Relaxed crystal structures

AcTaO4 (C2/c), relaxed in r2SCAN:
{"group": "I2/c", "cell": {"a": 5.784, "b": 11.817, "c": 5.231, "beta": 94.83}, "sites": [["Ac", "4e", 0, 0.6324, 0.25], ["Ta", "4e", 0, 0.0974, 0.25], ["O", "8f", 0.2274, 0.0318, 0.0456], ["O", "8f", 0.1426, 0.2, 0.4821]]}

AcNbO4 (I41/a), relaxed in r2SCAN:
{"group": "I4_1/a", "origin": 2, "cell": {"a": 5.519, "c": 12.059}, "sites": [["Ac", "4a", 0, 0.25, 0.125], ["Nb", "4b", 0, 0.25, 0.625], ["O", "16f", 0.1502, 0.0083, 0.7082]]}

CeNbO4 (C2/c), relaxed in r2SCAN:
{"group": "I2/c", "cell": {"a": 5.518, "b": 11.429, "c": 5.197, "beta": 94.12}, "sites": [["Ce", "4e", 0, 0.6294, 0.25], ["Nb", "4e", 0, 0.1047, 0.25], ["O", "8f", 0.2383, 0.0332, 0.0509], ["O", "8f", 0.1522, 0.2054, 0.4901]]}
